Relaxed surfaces of ScO (Fm-3m)

Miller indices refer to the conventional cell with roughly a = 4.4 Å. A slab's termination, or an adsorbate's site, needn't be the most stable one. Unless it was free, the lattice is the bulk crystal's, which may come from another functional.

A (100) slab (4 O and 4 Sc atoms), relaxed in RPBE:
8
Lattice="3.1907 0 0 0 3.1907 0 0 0 21.6685" pbc="T T F"
O 1.595 1.595 7.3
Sc 0 0 7.525
Sc 1.595 1.595 9.592
O 0 0 9.776
O 1.595 1.595 11.892
Sc 0 0 12.077
Sc 1.595 1.595 14.144
O 0 0 14.368

A (100) slab with C added as an adsorbate (1 C, 16 O and 16 Sc atoms), relaxed in RPBE with the first 16 atoms held:
33
Lattice="6.3814 0 0 0 6.3814 0 0 0 21.6685" pbc="T T F"
O 1.595 1.595 6.05
O 4.786 1.595 6.05
O 1.595 4.786 6.05
O 4.786 4.786 6.05
Sc 0 0 6.275
Sc 3.191 0 6.275
Sc 0 3.191 6.275
Sc 3.191 3.191 6.275
Sc 1.595 1.595 8.342
Sc 4.786 1.595 8.342
Sc 1.595 4.786 8.342
Sc 4.786 4.786 8.342
O 0 0 8.526
O 3.191 0 8.526
O 0 3.191 8.526
O 3.191 3.191 8.526
O 1.607 1.595 10.631
O 4.764 1.595 10.629
O 1.621 4.786 10.608
Sc 0.032 0.007 10.689
Sc 0.032 3.183 10.689
Sc 3.156 0.032 10.829
Sc 3.156 3.159 10.829
O 4.749 4.786 10.756
O 6.223 3.27 12.718
O 6.223 6.302 12.718
O 3.37 3.204 12.997
O 3.37 6.368 12.997
Sc 4.746 4.786 13.063
Sc 5.183 1.595 13.516
Sc 1.401 0.023 14.069
Sc 1.401 3.167 14.069
C 0.379 1.595 14.882
